Relaxed point defects in Y2ScN3 (P-3m1)

Each is one defect in a periodic cell, named by the atoms that it adds and removes. Nearby atoms may have rearranged, and its site needn't be the most stable one. Unless it was free, the lattice is the bulk crystal's, which may come from another functional.

One interstitial H atom (HN27Sc9Y18, charge +1), loosely relaxed in r2SCAN:
55
Lattice="5.0595 -2.9211 -8.2559 0 5.8422 -8.2559 5.0595 2.9211 8.2559" pbc="T T T"
N 5.063 2.932 -12.377
Y 5.06 0.964 -10.961
Y 3.352 3.882 -10.959
Y 6.773 3.881 -10.963
N 5.068 4.868 -9.556
N 5.059 -0.973 -9.538
N 3.383 1.938 -9.525
N 6.736 1.937 -9.522
N 1.685 4.885 -9.524
N 8.437 4.883 -9.522
H 5.043 4.873 -8.533
Sc 5.065 2.76 -8.241
Sc 1.691 2.922 -8.242
N 5.064 0.972 -6.991
N 3.379 3.897 -6.995
N 6.746 3.894 -6.986
Y 3.369 1.954 -5.552
Y 6.757 1.954 -5.556
Y 1.69 4.857 -5.554
Y 5.062 4.869 -5.597
Y 8.432 4.859 -5.556
Y 5.06 -0.973 -5.547
N 3.383 -0.003 -4.125
N 6.738 -0.007 -4.119
N 1.692 2.923 -4.132
N 5.06 2.912 -4.116
N 8.431 2.924 -4.13
N 3.368 5.846 -4.114
N 6.755 5.847 -4.117
Y 1.679 0.978 -2.704
Y 5.062 1.001 -2.705
Y 8.443 0.98 -2.707
Y 3.382 3.899 -2.696
Y 6.743 3.898 -2.696
Y 5.062 6.809 -2.695
N 3.358 1.942 -1.268
N 6.76 1.945 -1.267
N 5.058 4.87 -1.272
Sc 3.228 0.086 0.019
Sc 6.886 0.076 0.014
Sc 1.69 2.924 -0.01
Sc 5.063 2.92 0.012
Sc 8.429 2.924 -0.008
Sc 3.38 5.84 0.01
N 1.687 0.975 1.266
N 5.06 0.97 1.264
N 8.438 0.974 1.265
N 3.375 3.894 1.28
N 6.75 3.894 1.278
N 5.063 6.816 1.28
Y 6.74 1.949 2.703
Y 3.386 1.952 2.701
Y 5.061 4.869 2.688
N 5.061 2.917 4.124
Sc 5.059 2.918 8.246

One interstitial H atom (HN27Sc9Y18, charge -1), relaxed in r2SCAN:
55
Lattice="5.0595 -2.9211 -8.2559 0 5.8422 -8.2559 5.0595 2.9211 8.2559" pbc="T T T"
Sc 5.065 2.917 -16.463
H 5.049 2.917 -14.552
N 5.062 2.919 -12.239
Y 5.06 0.977 -10.935
Y 3.378 3.89 -10.937
Y 6.742 3.891 -10.934
N 5.058 -0.981 -9.523
N 3.367 1.945 -9.529
N 6.754 1.942 -9.529
N 1.68 4.872 -9.528
N 5.059 4.875 -9.53
N 8.438 4.871 -9.519
Sc 5.054 2.919 -8.252
N 5.061 0.969 -6.972
N 3.374 3.892 -6.977
N 6.752 3.895 -6.971
Y 5.059 -1.008 -5.567
Y 3.37 1.945 -5.561
Y 6.744 1.946 -5.558
Y 1.655 4.884 -5.568
Y 5.058 4.869 -5.561
Y 8.461 4.883 -5.565
N 3.371 -0.007 -4.134
N 6.746 -0.002 -4.132
N 1.683 2.92 -4.134
N 5.058 2.92 -4.144
N 8.431 2.921 -4.13
N 3.371 5.844 -4.134
N 6.749 5.843 -4.132
Y 1.68 0.97 -2.686
Y 5.056 0.968 -2.705
Y 8.436 0.971 -2.688
Y 3.367 3.895 -2.705
Y 6.748 3.897 -2.706
Y 5.059 6.82 -2.686
N 3.389 1.959 -1.305
N 6.73 1.953 -1.304
N 5.055 4.847 -1.304
Sc 3.374 0.018 0.01
Sc 6.744 0.024 0.009
Sc 1.7 2.911 0.01
Sc 5.054 2.922 -0.015
Sc 8.41 2.906 0.009
Sc 3.387 5.831 0.01
Sc 6.728 5.827 0.01
N 1.823 1.044 1.21
N 8.294 1.057 1.221
N 5.07 6.658 1.215
N 5.057 0.973 1.276
N 3.375 3.892 1.279
N 6.741 3.894 1.275
Y 3.377 1.949 2.696
Y 6.739 1.949 2.696
Y 5.057 4.861 2.696
N 5.06 2.919 4.148

One interstitial H atom (HN27Sc9Y18, atomic moments summing to 0.7 μB), loosely relaxed in r2SCAN:
55
Lattice="5.0595 -2.9211 -8.2559 0 5.8422 -8.2559 5.0595 2.9211 8.2559" pbc="T T T"
H 5.062 2.919 -14.599
N 5.058 2.92 -12.305
Y 5.058 0.967 -10.939
Y 3.366 3.896 -10.941
Y 6.75 3.896 -10.939
N 5.057 -0.987 -9.521
N 3.372 1.948 -9.531
N 6.745 1.946 -9.533
N 1.674 4.874 -9.52
N 5.058 4.868 -9.533
N 8.442 4.875 -9.52
Sc 5.056 2.919 -8.253
N 5.06 0.966 -6.978
N 3.368 3.895 -6.981
N 6.753 3.896 -6.978
Y 5.06 -0.977 -5.555
Y 3.378 1.95 -5.564
Y 6.739 1.949 -5.564
Y 1.685 4.868 -5.556
Y 5.059 4.86 -5.566
Y 8.433 4.868 -5.555
N 3.371 -0.002 -4.132
N 6.747 0 -4.13
N 1.684 2.918 -4.131
N 5.06 2.92 -4.132
N 8.431 2.917 -4.129
N 3.375 5.843 -4.131
N 6.744 5.842 -4.13
Y 1.688 0.973 -2.691
Y 5.057 0.972 -2.698
Y 8.429 0.974 -2.69
Y 3.371 3.894 -2.7
Y 6.746 3.895 -2.698
Y 5.059 6.812 -2.689
N 3.381 1.954 -1.288
N 6.736 1.951 -1.287
N 5.056 4.856 -1.287
Sc 3.379 0.01 0.004
Sc 6.735 0.011 0.002
Sc 10.114 0 -0.007
Sc 1.697 2.922 0.004
Sc 5.056 2.921 0.001
Sc 8.415 2.919 0.002
Sc 3.375 5.829 0.003
Sc 6.737 5.828 0.004
N 1.782 1.026 1.244
N 8.344 1.024 1.247
N 5.061 6.706 1.248
N 5.061 0.97 1.277
N 3.373 3.893 1.277
N 6.747 3.893 1.277
Y 3.385 1.954 2.703
Y 6.733 1.952 2.703
Y 5.057 4.851 2.703
N 5.06 2.918 4.144

One interstitial Li atom (LiN72Sc24Y48, charge +1), relaxed in r2SCAN:
145
Lattice="5.0595 8.7633 -8.2559 5.0595 8.7633 8.2559 10.119 -5.8422 -8.2559" pbc="T T T"
Y 13.492 1.947 -13.804
Y 15.182 4.865 -13.805
N 11.806 2.92 -12.378
N 10.122 5.838 -12.383
N 13.498 5.839 -12.38
N 16.862 5.844 -12.353
Y 11.806 0.973 -10.951
Y 10.122 3.884 -10.954
Y 8.434 6.784 -10.984
Y 13.491 3.895 -10.947
Y 11.809 6.815 -10.948
Y 15.177 6.817 -10.941
N 11.769 -0.967 -9.528
N 10.115 1.943 -9.528
N 13.492 1.938 -9.526
N 8.434 4.844 -9.534
N 11.805 4.86 -9.527
N 15.173 4.867 -9.521
N 6.759 7.751 -9.528
N 10.108 7.751 -9.529
N 13.486 7.793 -9.526
N 16.863 7.794 -9.52
Sc 11.589 -2.792 -8.293
Sc 10.088 0.039 -8.259
Sc 8.428 2.918 -8.253
Sc 6.723 5.794 -8.254
Sc 10.14 5.791 -8.259
Sc 8.431 8.499 -8.294
Sc 13.492 0.003 -8.24
Sc 11.813 2.914 -8.249
Sc 15.172 2.922 -8.239
Sc 13.495 5.841 -8.247
Sc 16.861 5.844 -8.235
Sc 5.061 8.764 -8.239
Sc 11.805 8.765 -8.242
Sc 15.182 8.761 -8.247
Sc 18.548 8.769 -8.239
N 10.097 -1.933 -6.985
N 8.433 0.976 -6.974
N 11.811 0.972 -6.972
N 6.743 3.892 -6.974
N 10.124 3.89 -6.977
N 13.493 3.893 -6.972
N 5.059 6.821 -6.97
N 8.432 6.788 -6.987
N 11.806 6.818 -6.975
N 15.177 6.817 -6.973
N 13.488 9.736 -6.975
N 16.867 9.738 -6.972
N 6.781 9.754 -6.987
N 10.087 9.754 -6.987
Y 10.121 1.945 -5.55
Y 8.438 4.862 -5.556
Y 11.806 4.868 -5.552
Y 10.122 7.794 -5.552
Y 13.487 7.792 -5.561
Y 11.801 10.706 -5.553
Y 15.178 10.71 -5.553
Y 8.425 -0.97 -5.546
Y 11.81 -0.974 -5.549
Y 6.743 1.944 -5.546
Y 13.493 1.947 -5.547
Y 5.054 4.869 -5.544
Y 15.181 4.866 -5.547
Y 6.742 7.795 -5.549
Y 16.868 7.789 -5.547
Y 8.43 10.712 -5.391
N 6.749 -0.002 -4.116
N 10.125 -0.005 -4.124
N 5.064 2.924 -4.119
N 8.438 2.921 -4.127
N 11.807 2.921 -4.122
N 3.374 5.846 -4.116
N 6.754 5.848 -4.13
N 10.117 5.848 -4.129
N 13.487 5.845 -4.128
N 16.861 5.844 -4.118
N 5.066 8.767 -4.124
N 8.432 8.763 -4.099
N 11.797 8.769 -4.131
N 15.174 8.766 -4.128
N 10.119 11.684 -4.1
N 13.485 11.683 -4.13
Y 5.047 0.981 -2.668
Y 8.435 0.971 -2.692
Y 11.805 0.975 -2.691
Y 3.373 3.883 -2.671
Y 6.773 3.909 -2.727
Y 10.13 3.897 -2.698
Y 13.493 3.895 -2.694
Y 5.06 6.816 -2.693
Y 8.439 6.821 -2.693
Y 11.8 6.819 -2.699
Y 15.153 6.831 -2.729
Y 6.735 9.732 -2.655
Y 10.127 9.732 -2.658
Y 13.486 9.74 -2.7
Y 11.804 12.65 -2.693
Y 8.431 12.67 -2.656
N 13.499 1.95 -1.27
N 3.372 1.951 -1.335
N 6.773 1.974 -1.273
N 10.125 1.951 -1.271
N 5.098 4.877 -1.271
N 8.453 4.878 -1.277
N 11.807 4.874 -1.272
N 15.155 4.896 -1.271
N 6.747 7.79 -1.263
N 10.12 7.792 -1.267
N 13.473 7.8 -1.28
N 8.431 10.712 -1.256
N 11.804 10.708 -1.267
N 10.119 13.63 -1.263
Sc 8.484 2.927 -0.003
Sc 11.816 2.918 0.007
Sc 5.277 3.054 -0.038
Sc 10.119 5.847 0.003
Sc 13.444 5.849 -0.003
Sc 6.775 5.885 0.002
Sc 8.434 8.769 0.018
Sc 11.804 8.764 0.008
Sc 10.114 11.679 0.018
Li 3.376 1.936 0.53
N 3.374 3.854 1.268
N 6.768 3.91 1.268
N 10.125 3.893 1.279
N 13.498 3.892 1.283
N 5.055 6.814 1.286
N 8.434 6.82 1.282
N 11.804 6.815 1.282
N 6.745 9.738 1.29
N 10.117 9.739 1.289
N 8.431 12.658 1.29
Y 5.052 4.869 2.707
Y 8.44 4.866 2.699
Y 11.809 4.867 2.705
Y 6.743 7.794 2.712
Y 10.12 7.794 2.709
Y 8.43 10.712 2.719
N 3.374 5.835 4.131
N 6.744 5.832 4.126
N 5.058 8.761 4.141
N 8.433 8.757 4.138
Y 5.06 6.816 5.563
Y 6.757 9.743 5.586

One interstitial Na atom (N27NaSc9Y18, charge +1), loosely relaxed in r2SCAN:
55
Lattice="5.0595 -2.9211 -8.2559 0 5.8422 -8.2559 5.0595 2.9211 8.2559" pbc="T T T"
N 5.037 2.916 -12.385
Y 5.017 0.98 -11.007
Y 3.352 3.869 -11.001
Y 6.713 3.884 -10.889
N 5.014 -0.928 -9.518
N 3.355 1.943 -9.543
N 6.671 1.937 -9.517
N 1.689 4.812 -9.513
N 5.01 4.826 -9.517
N 8.411 4.865 -9.519
Sc 6.448 0.15 -8.318
Sc 5.018 2.91 -8.266
Sc 3.332 5.519 -8.31
Sc 8.414 2.915 -8.198
Sc 6.713 5.835 -8.197
Sc 10.1 5.83 -8.203
N 5.014 0.982 -7.003
N 3.35 3.858 -7
N 6.731 3.889 -6.972
Y 8.413 4.863 -5.581
Y 5.041 -0.987 -5.547
Y 3.356 1.943 -5.524
Y 6.731 1.941 -5.548
Y 1.657 4.864 -5.54
Y 5.043 4.872 -5.546
N 3.352 -0.014 -4.141
N 6.733 -0.008 -4.086
N 1.662 2.913 -4.139
N 5.048 2.92 -4.139
N 8.411 2.916 -4.129
N 3.352 5.85 -4.082
N 6.731 5.833 -4.126
Y 1.678 0.975 -2.676
Y 5.018 0.977 -2.671
Y 3.35 3.878 -2.681
Y 6.746 3.901 -2.75
Y 8.411 0.981 -2.636
Y 5.044 6.803 -2.642
N 3.345 1.946 -1.492
N 6.746 1.987 -1.256
N 5.096 4.861 -1.259
Sc 5.328 3.092 -0.058
Sc 8.417 2.932 -0.008
Sc 6.743 5.83 -0.011
Na 3.375 1.954 0.561
N 1.606 0.917 1.315
N 5.122 0.92 1.325
N 8.417 0.962 1.283
N 6.759 3.904 1.258
N 3.358 3.985 1.319
N 5.036 6.816 1.281
Y 6.719 1.929 2.708
Y 5.028 4.868 2.709
Y 3.343 1.942 2.948
N 5.032 2.911 4.176

One interstitial Cu atom (CuN27Sc9Y18, charge +1), loosely relaxed in r2SCAN:
55
Lattice="5.0595 -2.9211 -8.2559 0 5.8422 -8.2559 5.0595 2.9211 8.2559" pbc="T T T"
N 5.043 2.916 -12.386
Y 5.013 0.979 -10.992
Y 3.353 3.867 -10.996
Y 6.714 3.887 -10.895
N 5.004 -0.944 -9.516
N 3.352 1.942 -9.537
N 6.681 1.949 -9.521
N 1.677 4.814 -9.514
N 5.023 4.828 -9.516
N 8.413 4.861 -9.509
Sc 6.486 0.133 -8.311
Sc 5.03 2.901 -8.257
Sc 3.331 5.521 -8.294
Sc 8.406 2.92 -8.212
Sc 6.712 5.842 -8.217
Sc 10.09 5.831 -8.214
N 5.015 0.978 -6.984
N 3.351 3.849 -6.979
N 6.729 3.889 -6.97
Y 8.41 4.862 -5.575
Y 5.043 -0.981 -5.54
Y 3.353 1.94 -5.521
Y 6.727 1.936 -5.544
Y 1.664 4.864 -5.539
Y 5.038 4.865 -5.539
N 3.352 -0.014 -4.126
N 6.718 -0.002 -4.085
N 1.659 2.92 -4.132
N 5.045 2.916 -4.126
N 8.41 2.911 -4.13
N 3.351 5.829 -4.075
N 6.725 5.837 -4.132
Y 1.664 0.974 -2.679
Y 5.025 0.973 -2.66
Y 3.351 3.88 -2.675
Y 6.744 3.902 -2.747
Y 8.407 0.977 -2.643
Y 5.047 6.803 -2.647
N 3.315 1.951 -1.422
N 6.747 1.976 -1.261
N 5.088 4.874 -1.257
Sc 8.424 2.926 0.001
Sc 5.325 3.098 -0.048
Sc 6.737 5.836 0
Cu 3.41 1.937 0.503
N 1.673 0.951 1.293
N 5.058 0.951 1.317
N 8.416 0.963 1.289
N 3.361 3.897 1.298
N 6.759 3.911 1.281
N 5.03 6.814 1.289
Y 6.719 1.938 2.714
Y 5.033 4.86 2.719
Y 3.349 1.937 2.926
N 5.04 2.916 4.181

One interstitial Fe atom (FeN27Sc9Y18, charge +2, atomic moments summing to 3.7 μB), loosely relaxed in r2SCAN:
55
Lattice="5.0595 -2.9211 -8.2559 0 5.8422 -8.2559 5.0595 2.9211 8.2559" pbc="T T T"
Sc 5.073 2.915 -16.463
N 5.054 2.904 -12.363
Y 5.062 0.972 -10.982
Y 3.385 3.882 -10.985
Y 6.724 3.87 -10.886
N 5.042 -0.96 -9.505
N 3.386 1.946 -9.529
N 6.724 1.929 -9.512
N 1.694 4.83 -9.504
N 5.046 4.844 -9.508
N 8.411 4.848 -9.497
Sc 3.478 0.003 -8.253
Sc 6.519 0.066 -8.273
Sc 5.062 2.911 -8.255
Sc 3.321 5.591 -8.272
Sc 8.44 2.947 -8.245
Sc 1.751 2.997 -8.249
Sc 6.785 5.818 -8.241
N 5.056 0.961 -6.975
N 3.374 3.877 -6.975
N 6.752 3.882 -6.972
Y 8.439 4.859 -5.588
Y 5.049 -0.999 -5.525
Y 3.391 1.945 -5.505
Y 6.745 1.933 -5.543
Y 1.67 4.851 -5.522
Y 5.059 4.858 -5.545
N 3.362 -0.008 -4.107
N 6.723 -0.005 -4.067
N 1.684 2.899 -4.11
N 5.08 2.92 -4.112
N 8.44 2.902 -4.148
N 3.366 5.805 -4.066
N 6.745 5.845 -4.145
Y 6.815 3.921 -2.805
Y 1.677 0.956 -2.699
Y 5.065 0.969 -2.653
Y 8.447 0.967 -2.666
Y 3.384 3.885 -2.653
Y 5.073 6.812 -2.669
N 3.286 1.887 -1.307
N 6.828 1.963 -1.296
N 5.121 4.922 -1.298
Sc 5.653 3.26 -0.167
Fe 3.801 2.172 0.44
N 1.614 0.913 1.326
N 4.996 0.954 1.296
N 8.417 0.963 1.287
N 3.342 3.825 1.288
N 6.846 3.942 1.329
N 5.052 6.79 1.286
Y 6.743 1.942 2.702
Y 5.068 4.848 2.706
Y 3.297 1.893 2.941
N 5.048 2.905 4.157

One interstitial Fe atom (FeN27Sc9Y18, atomic moments summing to 1.9 μB), loosely relaxed in r2SCAN:
55
Lattice="5.0595 -2.9211 -8.2559 0 5.8422 -8.2559 5.0595 2.9211 8.2559" pbc="T T T"
N 5.062 2.928 -12.409
Y 3.376 3.833 -11.065
Y 5.064 0.982 -10.972
Y 6.758 3.906 -10.947
N 1.625 4.789 -9.584
N 5.12 4.793 -9.597
N 5.05 -0.946 -9.512
N 3.366 1.932 -9.531
N 6.728 1.974 -9.513
N 8.432 4.914 -9.512
Sc 3.383 5.102 -8.451
Sc 3.37 0.013 -8.262
Sc 5.125 2.813 -8.256
Sc 6.682 0.127 -8.235
Sc 8.437 2.939 -8.212
N 5.055 1.009 -6.973
N 6.737 3.931 -6.984
N 3.372 3.765 -6.896
Y 5.062 -0.945 -5.552
Y 1.713 4.9 -5.58
Y 5.037 4.901 -5.578
Y 8.434 4.886 -5.591
Y 3.376 1.941 -5.505
Y 6.741 1.991 -5.522
N 6.736 5.846 -4.152
N 3.368 0.003 -4.084
N 6.732 0.049 -4.087
N 1.681 2.954 -4.109
N 5.06 2.956 -4.11
N 8.431 2.955 -4.106
N 3.37 5.877 -4.141
Y 8.43 1.008 -2.657
Y 3.375 3.921 -2.705
Y 6.737 3.899 -2.712
Y 5.051 6.825 -2.689
Y 1.699 0.983 -2.639
Y 5.045 0.98 -2.642
N 6.746 1.98 -1.262
N 3.374 2.142 -1.29
N 5.069 4.901 -1.258
Sc 6.758 0.012 0.003
Sc 10.101 0.021 0.001
Sc 5.118 3.026 0.026
Sc 6.675 5.733 0.004
Fe 3.327 1.214 0.351
N 8.43 0.988 1.273
N 1.661 1.117 1.334
N 5.075 1.102 1.307
N 6.744 3.92 1.296
N 3.373 4.046 1.333
N 5.066 6.844 1.274
Y 6.734 1.969 2.697
Y 5.063 4.917 2.734
Y 3.37 2.049 2.816
N 5.075 2.97 4.172

One interstitial Fe atom (FeN27Sc9Y18, charge -2), loosely relaxed in r2SCAN:
55
Lattice="5.0595 -2.9211 -8.2559 0 5.8422 -8.2559 5.0595 2.9211 8.2559" pbc="T T T"
N 5.052 2.916 -12.401
Y 3.375 3.834 -11.059
Y 5.074 0.985 -10.976
Y 6.756 3.906 -10.955
N 1.647 4.73 -9.595
N 5.121 4.772 -9.604
N 5.045 -0.95 -9.514
N 3.37 1.906 -9.531
N 6.729 1.991 -9.53
N 8.419 4.918 -9.532
Sc 3.391 5.123 -8.446
Sc 3.375 0.024 -8.257
Sc 5.123 2.805 -8.26
Sc 5.087 -2.849 -8.245
Sc 6.704 0.107 -8.239
Sc 8.438 2.946 -8.213
N 5.038 1.01 -6.968
N 6.741 3.933 -6.984
N 3.384 3.747 -6.913
Y 5.065 -0.939 -5.553
Y 1.736 4.928 -5.587
Y 5.018 4.924 -5.586
Y 8.439 4.888 -5.599
Y 3.374 1.936 -5.513
Y 6.738 1.991 -5.522
N 6.742 5.838 -4.154
N 6.721 0.067 -4.083
N 1.676 2.94 -4.106
N 5.056 2.965 -4.128
N 8.427 2.954 -4.113
N 3.381 5.873 -4.143
N 3.37 0.008 -4.049
Y 8.434 0.997 -2.672
Y 3.374 3.912 -2.682
Y 6.728 3.898 -2.71
Y 5.053 6.835 -2.682
Y 1.705 0.99 -2.612
Y 5.043 0.974 -2.628
N 6.752 1.972 -1.26
N 3.4 2.157 -1.275
N 5.064 4.924 -1.262
Sc 6.774 0.023 -0.004
Sc 5.088 2.964 0.015
Sc 6.665 5.73 -0.004
Fe 3.265 1.198 0.367
N 8.427 0.979 1.275
N 5.09 1.133 1.306
N 6.746 3.925 1.301
N 3.364 4.061 1.334
N 5.078 6.847 1.278
N 1.615 1.139 1.368
Y 6.718 1.972 2.69
Y 5.073 4.907 2.728
Y 3.365 2.022 2.783
N 5.089 2.979 4.189

One interstitial Fe atom (FeN27Sc9Y18, charge -1, atomic moments summing to 1 μB), loosely relaxed in r2SCAN:
55
Lattice="5.0595 -2.9211 -8.2559 0 5.8422 -8.2559 5.0595 2.9211 8.2559" pbc="T T T"
N 5.058 2.922 -12.403
Y 3.38 3.838 -11.066
Y 5.066 0.985 -10.976
Y 6.757 3.91 -10.952
N 1.622 4.783 -9.583
N 5.121 4.783 -9.594
N 5.047 -0.952 -9.513
N 3.369 1.923 -9.522
N 6.729 1.98 -9.517
N 8.432 4.912 -9.524
Sc 3.383 5.098 -8.446
Sc 3.372 0.018 -8.265
Sc 5.123 2.812 -8.252
Sc 6.687 0.121 -8.234
Sc 8.432 2.94 -8.212
N 5.053 1.008 -6.973
N 6.743 3.93 -6.98
N 3.382 3.762 -6.901
Y 5.061 -0.943 -5.552
Y 1.715 4.916 -5.584
Y 5.035 4.912 -5.576
Y 8.436 4.892 -5.586
Y 3.372 1.937 -5.51
Y 6.738 1.987 -5.518
N 3.376 0.012 -4.062
N 6.725 0.05 -4.082
N 1.684 2.952 -4.106
N 5.058 2.955 -4.111
N 8.431 2.952 -4.11
N 6.736 5.843 -4.15
N 3.368 5.871 -4.143
Y 8.429 1.003 -2.671
Y 3.372 3.924 -2.696
Y 6.738 3.901 -2.711
Y 5.056 6.825 -2.689
Y 1.698 0.983 -2.648
Y 5.047 0.979 -2.643
N 6.745 1.974 -1.265
N 3.38 2.142 -1.278
N 5.074 4.913 -1.264
Sc 6.758 0.021 0.004
Sc 10.094 0.027 -0.002
Sc 5.1 3 0.023
Sc 6.668 5.728 0
Fe 3.309 1.211 0.353
N 8.431 0.985 1.272
N 1.643 1.135 1.338
N 5.107 1.114 1.319
N 6.745 3.921 1.295
N 3.371 4.052 1.331
N 5.068 6.847 1.279
Y 6.732 1.975 2.696
Y 5.066 4.911 2.731
Y 3.37 2.032 2.79
N 5.085 2.972 4.18

One interstitial Fe atom (FeN27Sc9Y18, charge +1, atomic moments summing to 2.8 μB), loosely relaxed in r2SCAN:
55
Lattice="5.0595 -2.9211 -8.2559 0 5.8422 -8.2559 5.0595 2.9211 8.2559" pbc="T T T"
Sc 5.059 2.915 -16.461
N 5.048 2.907 -12.354
Y 5.065 0.966 -10.969
Y 3.38 3.889 -10.977
Y 6.725 3.881 -10.897
N 5.045 -0.965 -9.501
N 6.728 1.936 -9.509
N 3.385 1.954 -9.523
N 1.676 4.833 -9.507
N 5.04 4.843 -9.507
N 8.407 4.851 -9.502
Sc 3.498 -0.003 -8.255
Sc 5.06 2.913 -8.255
Sc 8.424 2.938 -8.254
Sc 3.295 5.646 -8.263
Sc 6.607 0.036 -8.241
Sc 1.749 3.022 -8.246
Sc 6.766 5.824 -8.233
N 5.055 0.958 -6.971
N 3.361 3.88 -6.967
N 6.754 3.879 -6.972
Y 6.745 1.927 -5.55
Y 8.44 4.858 -5.584
Y 5.041 -0.992 -5.52
Y 3.389 1.948 -5.507
Y 1.661 4.845 -5.515
Y 5.049 4.85 -5.536
N 8.439 2.908 -4.151
N 3.357 -0.008 -4.102
N 6.711 -0.005 -4.069
N 1.674 2.902 -4.104
N 5.072 2.914 -4.093
N 3.355 5.808 -4.078
N 6.751 5.844 -4.142
Y 6.818 3.922 -2.807
Y 1.671 0.959 -2.697
Y 8.441 0.967 -2.673
Y 3.374 3.892 -2.657
Y 5.063 6.819 -2.683
Y 5.057 0.984 -2.627
N 3.242 1.879 -1.296
N 6.846 1.976 -1.309
N 5.096 4.946 -1.319
Sc 5.664 3.308 -0.185
Fe 4 2.095 0.399
N 1.589 0.903 1.335
N 5.048 0.882 1.346
N 8.414 0.962 1.285
N 3.305 3.797 1.298
N 6.851 3.95 1.343
N 5.051 6.793 1.282
Y 6.74 1.943 2.701
Y 5.054 4.832 2.693
Y 3.284 1.913 2.868
N 5.043 2.908 4.139

One interstitial Fe atom (FeN72Sc24Y48, charge +4, atomic moments summing to 3.7 μB), relaxed in r2SCAN:
145
Lattice="5.0595 8.7633 -8.2559 5.0595 8.7633 8.2559 10.119 -5.8422 -8.2559" pbc="T T T"
Y 13.495 1.946 -13.803
Y 15.165 4.875 -13.783
N 11.8 2.914 -12.379
N 13.507 5.829 -12.387
N 16.845 5.853 -12.328
Y 11.799 0.976 -10.962
Y 10.12 3.875 -10.96
Y 11.811 6.799 -10.96
Y 13.487 3.885 -10.946
Y 15.171 6.818 -10.926
N 11.76 -0.957 -9.532
N 10.108 1.937 -9.527
N 13.493 1.921 -9.52
N 8.432 4.831 -9.537
N 11.804 4.845 -9.528
N 15.162 4.864 -9.515
N 6.751 7.734 -9.535
N 10.114 7.727 -9.545
N 13.47 7.798 -9.519
N 16.859 7.803 -9.515
Sc 11.434 -2.701 -8.332
Sc 10.062 0.078 -8.262
Sc 13.489 0.054 -8.265
Sc 8.425 2.915 -8.259
Sc 10.165 5.749 -8.265
Sc 6.702 5.751 -8.256
Sc 8.434 8.326 -8.343
Sc 11.864 8.724 -8.276
Sc 20.184 11.65 -8.269
Sc 11.812 2.914 -8.248
Sc 15.168 2.925 -8.227
Sc 13.505 5.825 -8.243
Sc 16.861 5.842 -8.219
Sc 15.198 8.758 -8.244
Sc 18.542 8.764 -8.227
N 10.074 -1.921 -6.967
N 8.435 0.977 -6.976
N 11.824 0.965 -6.972
N 6.736 3.888 -6.976
N 10.134 3.887 -6.983
N 13.499 3.894 -6.973
N 5.058 6.833 -6.97
N 8.432 6.76 -6.975
N 11.801 6.83 -6.982
N 15.183 6.811 -6.973
N 13.471 9.731 -6.982
N 16.865 9.73 -6.973
N 6.873 9.807 -7.007
N 9.989 9.795 -7.043
Y 6.743 1.942 -5.556
Y 10.124 1.948 -5.553
Y 8.441 4.85 -5.563
Y 11.814 4.866 -5.554
Y 13.484 7.792 -5.571
Y 15.183 10.701 -5.555
Y 8.418 -0.967 -5.543
Y 11.792 -0.967 -5.529
Y 13.492 1.943 -5.547
Y 5.052 4.864 -5.549
Y 15.18 4.868 -5.549
Y 6.748 7.774 -5.533
Y 10.117 7.771 -5.538
Y 16.865 7.788 -5.55
Y 11.817 10.715 -5.538
Y 8.424 10.713 -5.182
N 11.782 8.775 -4.152
N 6.744 -0.002 -4.109
N 10.135 -0.008 -4.128
N 5.063 2.922 -4.109
N 8.446 2.919 -4.131
N 11.813 2.924 -4.122
N 3.376 5.83 -4.106
N 13.487 5.845 -4.13
N 6.755 5.859 -4.145
N 10.12 5.861 -4.145
N 8.429 8.748 -4.083
N 5.073 8.768 -4.135
N 15.172 8.763 -4.132
N 10.13 11.694 -4.088
N 13.469 11.67 -4.148
N 15.182 14.592 -4.133
Y 6.793 3.919 -2.759
Y 15.137 6.839 -2.757
Y 13.494 15.523 -2.758
Y 5.081 0.961 -2.697
Y 8.448 0.974 -2.704
Y 11.81 0.979 -2.691
Y 3.377 3.914 -2.694
Y 10.134 3.902 -2.704
Y 13.486 3.898 -2.706
Y 5.063 6.819 -2.699
Y 8.444 6.813 -2.685
Y 11.801 6.817 -2.702
Y 13.486 9.736 -2.703
Y 11.81 12.645 -2.686
Y 6.719 9.723 -2.608
Y 10.141 9.72 -2.617
Y 8.429 12.686 -2.609
N 3.399 1.948 -1.288
N 6.792 1.978 -1.288
N 10.136 1.954 -1.271
N 13.514 1.957 -1.26
N 5.113 4.889 -1.283
N 8.465 4.882 -1.28
N 11.81 4.878 -1.27
N 15.145 4.893 -1.271
N 6.748 7.786 -1.257
N 10.123 7.79 -1.267
N 13.464 7.804 -1.282
N 8.429 10.711 -1.251
N 11.804 10.705 -1.267
N 10.119 13.629 -1.257
Sc 5.429 3.135 -0.09
Sc 8.53 2.923 -0.009
Sc 11.812 2.916 0.008
Sc 10.118 5.848 -0.004
Sc 13.397 5.848 -0.005
Sc 6.797 5.923 -0.001
Sc 8.439 8.776 0.03
Sc 11.807 8.76 0.009
Sc 10.11 11.669 0.03
Fe 3.377 1.936 0.549
N 3.36 3.764 1.222
N 6.788 3.917 1.279
N 10.132 3.883 1.271
N 13.513 3.883 1.283
N 5.048 6.807 1.285
N 8.433 6.825 1.281
N 11.804 6.812 1.28
N 6.743 9.738 1.292
N 10.115 9.737 1.291
N 8.429 12.66 1.292
Y 5.069 4.871 2.72
Y 8.449 4.866 2.691
Y 11.806 4.86 2.703
Y 6.744 7.796 2.706
Y 10.12 7.792 2.699
Y 8.432 10.71 2.727
N 3.375 5.825 4.119
N 6.732 5.823 4.109
N 5.075 8.765 4.155
N 8.432 8.76 4.151
N 6.754 11.677 4.159
Y 5.059 6.807 5.557
Y 6.734 9.727 5.565
